Relaxed surfaces of Ti5Ru6Bi2 (I4/mmm)

Miller indices refer to the conventional cell with roughly a = 3.1 Å, c = 44.4 Å. A slab's termination, or an adsorbate's site, needn't be the most stable one. Unless it was free, the lattice is the bulk crystal's, which may come from another functional.

A (001) slab (2 Bi, 6 Ru and 5 Ti atoms), relaxed in r2SCAN:
13
Lattice="3.1029 0 0 0 3.1029 0 0 0 33.6001" pbc="T T F"
Bi 0 0 7.352
Ru 1.551 1.551 9.236
Ti 0 0 10.683
Ru 1.551 1.551 12.243
Ti 0 0 13.747
Ru 1.551 1.551 15.277
Ti 0 0 16.8
Ru 1.551 1.551 18.323
Ti 0 0 19.854
Ru 1.551 1.551 21.357
Ti 0 0 22.917
Ru 1.551 1.551 24.364
Bi 0 0 26.248
